Relaxed structures from a DFT study of a Si vacancy near the interface of SiO2 on Si(001) (model 3)

They can include metastable forms and reference structures, such as a clean host or a free molecule. Learned potentials proposed many of the starting structures, and made any amorphous part.

A periodic cell (H6O69Si132), relaxed in HSE06:
207
Lattice="10.8886 0 0 0 10.8886 0 0.5359 0.1607 30.0152" pbc="T T T"
O 2.815 8.149 0.236
O 8.35 2.67 0.288
H 2.802 1.386 0.722
Si 7.198 1.585 0.749
Si 4.279 4.175 0.676
Si 9.538 3.667 0.842
Si 1.599 7.211 0.831
Si 7.612 7.346 0.762
Si 3.964 9.205 0.797
Si 9.216 9.157 0.845
Si 1.502 0.833 1.161
Si 5.701 8.094 1.927
Si 5.586 2.741 2.018
Si 2.774 5.457 1.968
Si 8.425 5.453 1.962
Si 8.202 10.861 2.085
Si 0.159 2.485 2.176
Si 0.075 8.5 2.348
Si 2.836 10.312 2.602
Si 6.981 4.115 3.331
Si 4.288 6.758 3.271
Si 4.234 1.261 3.35
Si 1.501 4.024 3.364
Si 9.724 6.781 3.406
Si 6.847 9.51 3.428
Si 9.621 1.196 3.467
Si 3.002 8.426 4.401
Si 0.085 10.47 4.451
Si 2.863 2.63 4.682
Si 8.33 2.723 4.716
Si 0.202 5.435 4.731
Si 5.569 5.393 4.711
Si 8.239 8.081 4.71
Si 5.612 0.039 4.798
Si 1.461 1.12 5.866
Si 1.593 6.955 5.874
Si 4.204 4.028 6.044
Si 9.623 9.424 6.048
Si 6.984 1.398 6.101
Si 9.721 4.047 6.061
Si 6.918 6.732 6.087
Si 4.263 9.51 6.066
Si 0.167 2.576 7.316
Si 2.878 5.505 7.314
Si 5.582 2.719 7.43
Si 8.328 5.381 7.409
Si 0.163 8.118 7.361
Si 5.585 8.125 7.428
Si 2.84 10.833 7.372
Si 8.332 10.873 7.407
Si 1.521 4.04 8.642
Si 4.198 1.337 8.721
Si 9.705 6.749 8.731
Si 9.688 1.322 8.783
Si 6.961 4.055 8.789
Si 4.222 6.779 8.787
Si 1.487 9.485 8.751
Si 6.945 9.516 8.757
Si 2.883 2.726 10.076
Si 8.309 2.686 10.148
Si 5.608 5.424 10.135
Si 11.049 5.359 10.065
Si 2.843 8.146 10.132
Si 8.323 8.122 10.063
Si 11.043 10.842 10.133
Si 5.553 10.892 10.092
Si 1.537 1.345 11.447
Si 9.645 9.465 11.446
Si 6.883 1.356 11.496
Si 4.251 4.058 11.483
Si 9.691 4.059 11.485
Si 1.505 6.719 11.458
Si 6.979 6.796 11.476
Si 4.198 9.555 11.47
Si 11.073 2.684 12.801
Si 2.921 5.42 12.843
Si 10.974 8.053 12.782
Si 5.59 8.197 12.766
Si 8.225 10.803 12.761
Si 5.566 2.743 12.934
Si 8.334 5.431 12.859
Si 2.865 10.91 12.887
Si 9.611 1.289 14.007
Si 1.445 9.42 14.077
Si 1.569 4.03 14.176
Si 4.29 6.869 14.161
Si 6.888 9.497 14.214
Si 4.204 1.387 14.34
Si 6.971 4.144 14.284
Si 9.661 6.771 14.282
Si 10.876 10.724 15.339
Si 8.382 2.655 15.457
Si 11.11 5.373 15.526
Si 2.83 8.16 15.481
Si 5.768 5.738 15.617
Si 8.24 8.152 15.608
Si 5.589 10.884 15.635
Si 3.033 2.947 15.722
O 1.023 0.829 16.126
Si 10.1 3.639 16.709
Si 4.214 4.604 16.826
Si 1.788 6.544 16.844
Si 9.384 9.727 16.842
Si 7.274 1.148 16.873
Si 4.019 9.614 16.862
Si 0.791 1.997 17.222
O 2.311 2.582 17.203
Si 6.9 7.112 17.253
O 3.012 5.591 17.374
O 8.348 10.895 17.372
H 3.099 10.556 17.555
O 5.022 3.998 18.102
H 9.661 4.049 18.054
O 6.773 2.01 18.168
O 1.054 7.178 18.152
O 9.988 8.972 18.165
Si 5.382 8.541 18.391
O 11.146 1.282 18.571
Si 6.313 3.4 18.856
O 7.549 4.457 18.915
Si 10.611 7.671 18.911
O 9.547 6.44 18.954
Si 7.978 6.017 19.154
O 5.996 9.82 19.246
O 4.782 7.528 19.546
Si 10.907 1.263 20.164
O 5.837 3.108 20.355
O 11.044 8.146 20.395
O 9.333 1.217 20.593
O 0.686 2.607 20.717
Si 5.664 10.408 20.727
O 0.686 10.78 20.725
O 4.67 0.788 20.752
O 7.732 6.302 20.753
O 3.268 2.962 21.048
Si 4.73 2.335 21.23
Si 4.58 7.68 21.152
O 1.601 4.969 21.433
Si 10.922 9.438 21.358
O 7.041 10.907 21.386
O 3.058 7.265 21.499
O 4.929 9.215 21.547
Si 1.798 3.352 21.605
O 9.344 9.707 21.618
Si 8.596 0.25 21.679
O 5.55 6.72 22.007
Si 7.032 6.122 22.213
Si 2.336 6.088 22.338
O 6.964 4.568 22.678
O 5.25 2.5 22.755
O 0.758 9.159 22.762
O 1.54 2.834 23.109
O 3.477 5.262 23.132
O 8.748 0.88 23.154
O 1.34 6.718 23.436
O 7.745 6.945 23.42
Si 6.199 3.486 23.619
H 1.939 3.275 23.862
Si 0.659 8.086 23.959
O 10.026 7.771 24.326
O 7.226 2.569 24.46
Si 8.099 1.215 24.589
O 5.291 4.298 24.688
Si 3.91 5.123 24.668
Si 8.588 7.245 24.775
O 7.171 10.847 25.059
O 4.079 6.576 25.326
O 1.381 8.676 25.258
O 2.693 4.299 25.352
O 9.307 1.478 25.635
O 8.746 5.868 25.632
O 7.938 8.404 25.723
O 5.424 8.809 25.726
H 2.899 10.611 25.838
Si 6.835 9.568 25.999
O 0.669 2.89 26.22
Si 4.526 7.654 26.438
Si 2.174 9.474 26.414
Si 1.963 3.733 26.675
Si 10.135 2.301 26.75
O 9.278 3.636 27.117
Si 8.934 5.224 27.108
O 3.231 8.402 27.055
O 2.991 2.716 27.382
O 5.259 4.129 27.495
O 1.139 10.024 27.528
O 6.727 10.156 27.517
O 1.636 4.995 27.64
O 5.341 6.825 27.573
O 5.169 1.448 27.909
O 7.541 5.399 27.893
O 10.12 6.053 27.871
O 10.462 1.258 27.962
Si 4.422 2.867 28.099
Si 5.961 5.444 28.157
Si 6.021 0.248 28.599
Si 11.199 10.852 28.638
Si 0.558 5.597 28.693
H 7.836 7.324 29.343
O 10.137 9.841 29.332
O 7.19 0.978 29.433
O 4.135 3.275 29.638
O 10.994 4.361 29.623
O 1.212 6.792 29.588
O 5.03 10.28 29.558
O 1.309 0.431 29.822
O 5.705 5.371 29.761

A periodic cell (H6O69Si132, charge -1, net moment 1 μB), relaxed in HSE06:
207
Lattice="10.8886 0 0 0 10.8886 0 0.5359 0.1607 30.0152" pbc="T T T"
O 2.891 8.134 0.169
O 8.338 2.7 0.284
H 3.325 1.095 0.553
Si 4.081 9.179 0.647
Si 4.266 4.167 0.677
Si 1.635 7.189 0.672
Si 9.041 9.084 0.665
Si 7.225 1.591 0.798
Si 7.473 7.271 0.772
Si 9.569 3.629 0.868
Si 0.852 0.075 1.479
Si 3.164 0.167 1.707
Si 2.744 5.458 1.949
Si 0.1 8.581 1.874
Si 5.65 2.835 2.048
Si 8.523 5.509 1.997
Si 5.625 8.065 2.016
Si 8.244 10.828 2.104
Si 0.089 2.312 2.204
Si 1.454 3.975 3.307
Si 4.285 1.398 3.371
Si 7.026 4.216 3.372
Si 4.145 6.793 3.364
Si 9.84 6.985 3.352
Si 6.829 9.526 3.43
Si 9.579 1.184 3.62
Si 2.718 8.314 4.57
Si 2.859 2.713 4.714
Si 0.189 5.462 4.684
Si 5.565 5.478 4.732
Si 8.309 8.191 4.715
Si 0.263 10.72 4.721
Si 8.255 2.741 4.777
Si 5.539 10.905 4.795
Si 1.569 6.836 6.022
Si 4.135 9.499 6.049
Si 1.473 1.333 6.061
Si 6.913 1.381 6.132
Si 4.227 4.081 6.075
Si 9.68 4.11 6.057
Si 6.942 6.833 6.081
Si 9.692 9.52 6.097
Si 0.148 2.735 7.418
Si 8.304 5.446 7.421
Si 2.881 5.468 7.425
Si 0.144 8.118 7.414
Si 5.562 8.203 7.42
Si 2.836 10.889 7.432
Si 8.319 10.9 7.442
Si 5.559 2.735 7.467
Si 4.189 1.37 8.785
Si 9.669 1.382 8.804
Si 1.514 4.09 8.777
Si 6.95 4.093 8.799
Si 4.234 6.826 8.805
Si 9.675 6.786 8.784
Si 1.475 9.514 8.777
Si 6.924 9.558 8.79
Si 11.037 5.427 10.137
Si 8.294 8.158 10.1
Si 5.553 10.934 10.14
Si 11.025 10.882 10.148
Si 2.867 2.736 10.153
Si 8.299 2.736 10.175
Si 5.604 5.46 10.156
Si 2.848 8.188 10.155
Si 1.52 1.356 11.496
Si 6.883 1.403 11.528
Si 4.248 4.095 11.514
Si 9.685 4.094 11.525
Si 1.508 6.778 11.499
Si 6.969 6.821 11.512
Si 9.63 9.505 11.467
Si 4.196 9.591 11.504
Si 11.064 2.712 12.835
Si 10.967 8.101 12.808
Si 5.583 8.225 12.793
Si 8.22 10.845 12.787
Si 2.916 5.458 12.871
Si 8.329 5.461 12.895
Si 2.857 10.931 12.926
Si 5.566 2.782 12.963
Si 9.605 1.319 14.041
Si 1.439 9.445 14.11
Si 1.568 4.06 14.199
Si 4.287 6.899 14.187
Si 6.887 9.528 14.232
Si 6.972 4.172 14.317
Si 9.666 6.803 14.303
Si 4.206 1.417 14.359
Si 10.883 10.759 15.36
Si 8.383 2.684 15.493
Si 2.825 8.184 15.504
Si 11.11 5.401 15.552
Si 5.77 5.769 15.637
Si 8.254 8.192 15.62
Si 3.045 2.982 15.733
Si 5.588 10.91 15.653
O 1.053 0.875 16.107
Si 10.111 3.661 16.739
Si 4.219 4.636 16.843
Si 7.274 1.166 16.892
Si 1.794 6.567 16.862
Si 4.019 9.636 16.877
Si 9.395 9.762 16.866
Si 0.817 2.024 17.218
O 2.333 2.615 17.221
Si 6.915 7.139 17.251
O 3.015 5.615 17.401
O 8.35 10.919 17.402
H 3.111 10.567 17.6
O 5.019 4.019 18.122
H 9.697 4.053 18.098
O 6.762 2.019 18.19
O 1.065 7.207 18.171
O 9.991 8.997 18.191
Si 5.392 8.552 18.384
O 11.192 1.264 18.551
Si 6.312 3.417 18.863
O 7.553 4.47 18.907
O 9.557 6.453 18.948
Si 10.616 7.689 18.92
Si 7.985 6.032 19.136
O 6 9.832 19.242
O 4.801 7.534 19.541
Si 10.923 1.26 20.135
O 5.844 3.123 20.365
O 11.046 8.15 20.409
O 9.338 1.203 20.511
O 0.677 2.616 20.695
O 7.74 6.314 20.735
Si 5.67 10.414 20.722
O 0.7 10.789 20.73
O 4.676 0.794 20.757
O 3.266 2.957 21.015
Si 4.598 7.682 21.146
Si 4.73 2.344 21.225
O 1.619 4.97 21.406
Si 10.933 9.447 21.363
O 7.052 10.915 21.367
O 3.077 7.264 21.488
O 4.943 9.218 21.545
Si 8.61 0.268 21.627
Si 1.8 3.353 21.577
O 9.355 9.723 21.616
O 5.564 6.719 22.001
Si 7.046 6.117 22.193
Si 2.358 6.081 22.32
O 6.983 4.558 22.645
O 5.228 2.522 22.755
O 0.775 9.165 22.763
O 8.781 0.965 23.066
O 1.546 2.834 23.079
O 3.493 5.253 23.119
O 1.356 6.709 23.41
O 7.772 6.932 23.392
Si 6.21 3.495 23.603
H 1.974 3.255 23.829
Si 0.684 8.074 23.946
O 10.054 7.745 24.301
O 7.223 2.558 24.434
Si 8.102 1.202 24.506
O 5.336 4.338 24.672
Si 3.93 5.121 24.659
Si 8.613 7.225 24.748
O 7.18 10.792 24.861
O 1.418 8.648 25.239
O 2.746 4.23 25.32
O 4.075 6.583 25.307
O 9.299 1.42 25.568
O 8.758 5.851 25.604
O 7.967 8.398 25.668
O 5.458 8.819 25.773
Si 6.888 9.586 25.918
H 2.859 10.609 25.907
O 0.708 2.769 26.106
Si 4.548 7.643 26.44
Si 2.158 9.436 26.44
Si 1.986 3.616 26.61
Si 10.156 2.244 26.663
O 9.328 3.596 27.018
Si 8.944 5.173 27.069
O 3.243 8.378 27.053
O 3.01 2.622 27.351
O 6.936 10.323 27.358
O 5.241 4.066 27.486
O 5.361 6.767 27.534
O 1.066 9.919 27.524
O 1.59 4.858 27.552
O 7.538 5.303 27.837
O 10.46 1.223 27.884
O 10.12 5.985 27.854
O 5.184 1.401 27.966
Si 4.412 2.812 28.125
Si 5.962 5.381 28.131
Si 6.144 0.215 28.541
Si 0.578 5.505 28.637
Si 11.071 10.768 28.587
O 9.865 9.832 29.143
O 5.294 9.959 29.295
O 1.349 6.705 29.394
H 7.624 7.177 29.383
O 7.203 0.963 29.492
O 4.089 3.269 29.644
O 11.023 4.331 29.644
O 5.698 5.332 29.728
O 1.121 0.278 29.84

A periodic cell (H6O69Si132, charge -2), relaxed in HSE06:
207
Lattice="10.8886 0 0 0 10.8886 0 0.5359 0.1607 30.0152" pbc="T T T"
O 2.905 7.933 0.067
O 8.34 2.626 0.322
Si 1.674 6.98 0.614
H 2.804 1.068 0.744
Si 4.344 4.057 0.73
Si 7.234 1.508 0.848
Si 9.537 3.64 0.837
Si 7.566 7.356 0.8
Si 9.248 9.096 0.799
Si 3.744 9.151 0.863
Si 1.451 0.729 1.219
Si 2.85 5.398 1.953
Si 8.459 5.47 1.965
Si 0.233 8.239 1.962
Si 5.659 8.184 1.956
Si 5.622 2.677 2.121
Si 8.36 10.826 2.148
Si 0.222 2.526 2.176
Si 1.896 9.812 2.741
Si 4.093 1.225 3.261
Si 7.014 4.147 3.343
Si 4.303 6.775 3.284
Si 1.549 4.051 3.392
Si 9.814 6.825 3.356
Si 6.879 9.56 3.44
Si 9.717 1.265 3.548
Si 2.941 8.339 4.449
Si 0.341 10.775 4.645
Si 5.563 0.112 4.731
Si 2.957 2.702 4.705
Si 8.348 2.763 4.721
Si 0.233 5.471 4.736
Si 5.629 5.462 4.712
Si 8.36 8.188 4.684
Si 1.604 6.954 5.945
Si 1.522 1.37 6.04
Si 4.238 9.566 6.019
Si 9.747 9.568 6.026
Si 6.975 1.419 6.076
Si 4.257 4.117 6.062
Si 9.727 4.111 6.072
Si 6.992 6.841 6.057
Si 0.194 2.739 7.418
Si 5.619 2.773 7.427
Si 8.347 5.465 7.409
Si 2.915 5.553 7.363
Si 0.188 8.192 7.375
Si 5.608 8.218 7.392
Si 2.88 10.912 7.397
Si 8.365 10.927 7.389
Si 4.241 1.401 8.742
Si 1.553 4.149 8.726
Si 9.726 6.828 8.742
Si 6.969 9.591 8.749
Si 9.701 1.393 8.789
Si 6.989 4.119 8.787
Si 4.266 6.863 8.785
Si 1.522 9.553 8.76
Si 5.591 0.069 10.109
Si 2.909 2.78 10.1
Si 0.184 5.463 10.108
Si 5.632 5.486 10.134
Si 2.879 8.217 10.142
Si 8.332 8.189 10.064
Si 11.062 10.906 10.134
Si 8.331 2.753 10.16
Si 9.661 9.528 11.447
Si 1.558 1.399 11.458
Si 6.91 1.422 11.514
Si 4.275 4.12 11.491
Si 9.716 4.125 11.496
Si 1.534 6.805 11.486
Si 6.999 6.854 11.48
Si 4.227 9.624 11.481
Si 11.094 2.74 12.808
Si 10.987 8.125 12.796
Si 5.608 8.251 12.77
Si 8.25 10.864 12.774
Si 2.883 0.078 12.899
Si 5.582 2.801 12.946
Si 2.94 5.476 12.854
Si 8.351 5.487 12.868
Si 9.638 1.345 14.021
Si 1.458 9.482 14.087
Si 1.589 4.078 14.186
Si 4.308 6.923 14.166
Si 6.908 9.548 14.217
Si 6.991 4.195 14.29
Si 9.678 6.825 14.289
Si 4.217 1.442 14.354
Si 10.892 10.773 15.353
Si 8.397 2.703 15.467
Si 11.123 5.417 15.532
Si 2.835 8.206 15.478
Si 5.778 5.777 15.62
Si 8.25 8.197 15.618
Si 5.602 10.927 15.637
Si 3.038 2.989 15.743
O 1.039 0.862 16.165
Si 10.113 3.684 16.721
Si 4.223 4.649 16.829
Si 1.802 6.587 16.839
Si 9.394 9.769 16.848
Si 7.287 1.185 16.87
Si 4.027 9.652 16.856
Si 0.796 2.039 17.243
O 2.315 2.629 17.233
Si 6.906 7.145 17.254
O 3.027 5.642 17.386
O 8.361 10.937 17.39
H 3.122 10.586 17.58
O 5.03 4.047 18.115
H 9.685 4.092 18.072
O 6.778 2.044 18.167
O 1.063 7.217 18.151
O 9.998 9.014 18.18
Si 5.368 8.551 18.378
O 11.136 1.315 18.588
Si 6.319 3.432 18.853
O 7.558 4.485 18.926
Si 10.621 7.704 18.907
O 9.554 6.476 18.957
Si 7.982 6.051 19.148
O 5.972 9.83 19.244
O 4.752 7.544 19.536
Si 10.889 1.282 20.178
O 5.841 3.116 20.348
O 11.068 8.162 20.393
O 9.318 1.229 20.62
O 0.662 2.632 20.728
O 7.737 6.332 20.75
Si 5.636 10.412 20.72
O 0.672 10.801 20.743
O 4.649 0.8 20.756
O 3.26 2.985 21
Si 4.562 7.679 21.144
Si 4.718 2.354 21.211
Si 10.914 9.445 21.359
O 7.019 10.906 21.364
O 1.591 4.974 21.459
O 3.047 7.263 21.514
O 4.908 9.216 21.544
Si 1.8 3.358 21.6
O 9.325 9.69 21.569
Si 8.572 0.228 21.671
O 5.536 6.707 21.979
Si 7.027 6.133 22.203
Si 2.327 6.093 22.369
O 5.219 2.537 22.738
O 6.985 4.571 22.658
O 0.726 9.171 22.774
O 1.582 2.794 23.087
O 8.694 0.789 23.168
O 3.465 5.266 23.161
O 1.319 6.734 23.446
O 7.716 6.979 23.402
Si 6.209 3.492 23.6
H 2.02 3.189 23.848
Si 0.633 8.099 23.979
O 9.996 7.779 24.326
O 7.206 2.526 24.417
Si 8.026 1.14 24.594
O 5.336 4.327 24.672
Si 3.902 5.057 24.694
Si 8.553 7.253 24.774
O 7.064 10.81 25.087
O 2.754 4.078 25.289
O 1.359 8.69 25.268
O 3.982 6.485 25.41
O 9.247 1.375 25.614
O 8.695 5.849 25.573
O 7.909 8.402 25.73
O 5.388 8.716 25.768
H 2.919 10.566 25.88
O 0.694 2.649 26.088
Si 6.771 9.527 26.061
Si 4.481 7.576 26.502
Si 2.158 9.452 26.457
Si 1.962 3.513 26.589
Si 10.125 2.211 26.68
O 9.323 3.597 26.96
Si 8.909 5.165 27.035
O 3.186 8.346 27.08
O 2.979 2.573 27.4
O 1.517 4.792 27.443
O 5.186 4.055 27.497
O 1.119 10.024 27.542
O 5.321 6.736 27.601
O 6.672 10.1 27.574
O 7.51 5.276 27.811
O 10.096 5.99 27.783
O 10.397 1.225 27.928
O 5.195 1.393 27.966
Si 4.396 2.78 28.154
Si 5.942 5.342 28.166
Si 0.532 5.434 28.557
Si 11.135 10.839 28.646
Si 5.974 0.168 28.716
O 1.375 6.56 29.319
O 10.042 9.82 29.261
H 7.791 7.287 29.381
O 10.917 4.258 29.523
O 7.157 0.862 29.564
O 4.928 10.225 29.613
O 4.119 3.196 29.684
O 1.184 0.468 29.834
O 5.754 5.24 29.763

A periodic cell (H6O69Si132, charge +2), relaxed in HSE06:
207
Lattice="10.8886 0 0 0 10.8886 0 0.5359 0.1607 30.0152" pbc="T T T"
O 8.375 2.647 0.237
O 2.812 8.122 0.154
Si 4.208 8.846 0.369
Si 4.3 4.095 0.631
Si 1.605 7.026 0.62
Si 7.281 1.53 0.744
Si 7.561 7.332 0.71
Si 9.204 9.122 0.73
Si 9.567 3.644 0.777
H 2.882 0.962 1.143
Si 1.437 0.623 1.335
Si 2.795 5.402 1.886
Si 8.425 5.449 1.917
Si 5.705 2.805 1.982
Si 5.692 8.079 2.01
Si 0.075 8.185 1.975
Si 8.329 10.848 2.09
Si 0.173 2.482 2.167
Si 1.345 9.772 3.124
Si 1.46 4.08 3.327
Si 4.165 6.784 3.274
Si 6.984 4.228 3.358
Si 9.703 6.776 3.368
Si 6.868 9.596 3.39
Si 9.597 1.323 3.533
Si 4.493 1.68 3.606
Si 2.817 8.334 4.489
Si 2.799 2.771 4.74
Si 8.263 2.807 4.738
Si 0.153 5.451 4.734
Si 5.543 5.504 4.702
Si 8.27 8.159 4.676
Si 0.092 10.866 4.791
Si 5.553 10.904 4.797
Si 1.518 6.915 5.967
Si 1.466 1.361 6.099
Si 6.929 1.456 6.115
Si 4.231 4.135 6.087
Si 9.668 4.11 6.098
Si 6.913 6.842 6.076
Si 4.132 9.543 6.055
Si 9.61 9.504 6.094
Si 2.839 5.535 7.39
Si 8.283 5.466 7.423
Si 5.536 8.207 7.415
Si 11.011 8.165 7.407
Si 2.822 10.908 7.447
Si 8.282 10.915 7.438
Si 11.01 2.74 7.453
Si 5.55 2.769 7.465
Si 4.182 1.398 8.783
Si 9.64 1.387 8.82
Si 1.495 4.132 8.761
Si 6.939 4.12 8.811
Si 4.21 6.844 8.805
Si 9.66 6.812 8.774
Si 1.454 9.537 8.788
Si 6.888 9.58 8.785
Si 5.533 0.067 10.144
Si 2.855 2.775 10.139
Si 11.015 5.452 10.134
Si 8.277 8.183 10.089
Si 8.277 2.75 10.184
Si 5.581 5.479 10.158
Si 2.824 8.203 10.16
Si 11.003 10.897 10.161
Si 1.506 1.388 11.486
Si 6.865 1.419 11.536
Si 4.234 4.114 11.521
Si 9.67 4.112 11.524
Si 1.49 6.791 11.504
Si 6.954 6.843 11.506
Si 9.611 9.517 11.474
Si 4.179 9.606 11.504
Si 11.05 2.732 12.836
Si 10.951 8.112 12.812
Si 5.572 8.242 12.793
Si 8.203 10.86 12.791
Si 2.901 5.474 12.876
Si 8.312 5.479 12.89
Si 2.838 10.951 12.917
Si 5.551 2.798 12.969
Si 9.594 1.333 14.039
Si 1.429 9.46 14.107
Si 1.557 4.073 14.204
Si 4.279 6.911 14.187
Si 6.878 9.541 14.236
Si 6.962 4.186 14.319
Si 9.652 6.811 14.307
Si 4.193 1.429 14.36
Si 10.873 10.771 15.363
Si 8.377 2.699 15.493
Si 2.824 8.203 15.501
Si 11.097 5.408 15.556
Si 5.762 5.781 15.636
Si 8.244 8.203 15.621
Si 3.03 2.986 15.742
Si 5.574 10.919 15.652
O 1.041 0.898 16.089
Si 10.104 3.665 16.749
Si 7.262 1.178 16.89
Si 4.211 4.643 16.85
Si 1.787 6.583 16.855
Si 4.012 9.65 16.889
Si 9.389 9.772 16.876
Si 0.806 2.02 17.234
O 2.32 2.62 17.222
Si 6.909 7.147 17.252
O 3.007 5.628 17.383
O 8.338 10.93 17.386
H 3.091 10.591 17.582
O 5.014 4.032 18.122
H 9.678 4.067 18.099
O 6.747 2.031 18.176
O 1.064 7.235 18.151
O 9.983 9.008 18.194
Si 5.393 8.566 18.398
O 11.176 1.239 18.55
Si 6.31 3.427 18.863
O 7.553 4.477 18.882
O 9.563 6.458 18.919
Si 10.618 7.698 18.919
Si 7.997 6.032 19.123
O 6.015 9.836 19.25
O 4.805 7.536 19.538
Si 10.938 1.243 20.147
O 5.857 3.133 20.367
O 11.06 8.14 20.407
O 9.36 1.193 20.556
O 0.707 2.608 20.665
O 7.758 6.314 20.717
Si 5.693 10.408 20.74
O 0.719 10.774 20.741
O 4.706 0.792 20.771
O 3.293 2.956 21.043
Si 4.613 7.673 21.148
Si 4.757 2.341 21.235
O 1.628 4.958 21.431
Si 10.956 9.43 21.373
O 7.075 10.898 21.398
O 3.095 7.251 21.497
Si 1.813 3.337 21.574
O 4.965 9.205 21.554
O 9.378 9.697 21.635
Si 8.634 0.241 21.658
O 5.58 6.699 21.991
Si 7.068 6.11 22.173
Si 2.388 6.063 22.33
O 7.037 4.555 22.646
O 5.283 2.513 22.762
O 0.792 9.133 22.778
O 8.814 0.898 23.122
O 1.534 2.797 23.067
O 3.537 5.228 23.111
O 7.79 6.944 23.368
O 1.43 6.695 23.464
Si 6.272 3.484 23.595
H 2.023 3.17 23.802
Si 0.715 8.049 23.963
O 10.095 7.679 24.333
Si 8.125 1.178 24.54
O 7.281 2.553 24.451
Si 3.975 5.065 24.637
O 5.4 4.325 24.678
Si 8.631 7.196 24.72
O 7.172 10.798 24.942
O 2.815 4.131 25.291
O 1.404 8.653 25.284
O 4.07 6.503 25.357
O 8.711 5.805 25.575
O 9.291 1.354 25.662
O 8.001 8.368 25.67
O 5.479 8.754 25.711
H 2.944 10.59 25.826
Si 6.897 9.526 25.898
O 0.72 2.716 26.068
Si 4.564 7.609 26.41
Si 2.228 9.451 26.408
Si 1.996 3.567 26.549
Si 10.187 2.216 26.68
O 9.366 3.578 27.041
Si 8.929 5.142 27.026
O 3.3 8.388 27.055
O 2.98 2.594 27.388
O 6.869 10.165 27.417
O 5.193 4.088 27.479
O 1.577 4.834 27.46
O 5.381 6.797 27.576
O 1.242 10.002 27.575
O 7.541 5.262 27.849
O 10.094 5.993 27.807
O 5.236 1.415 27.859
O 10.566 1.264 27.963
Si 4.413 2.794 28.076
Si 5.964 5.378 28.105
Si 6.133 0.229 28.472
Si 0.564 5.482 28.52
Si 11.265 10.844 28.634
O 1.358 6.663 29.303
H 7.677 7.293 29.321
O 10.11 9.875 29.257
O 5.111 10.131 29.337
O 7.188 0.902 29.48
O 11.025 4.337 29.576
O 4.174 3.128 29.653
O 5.692 5.311 29.718
O 1.342 0.348 29.9
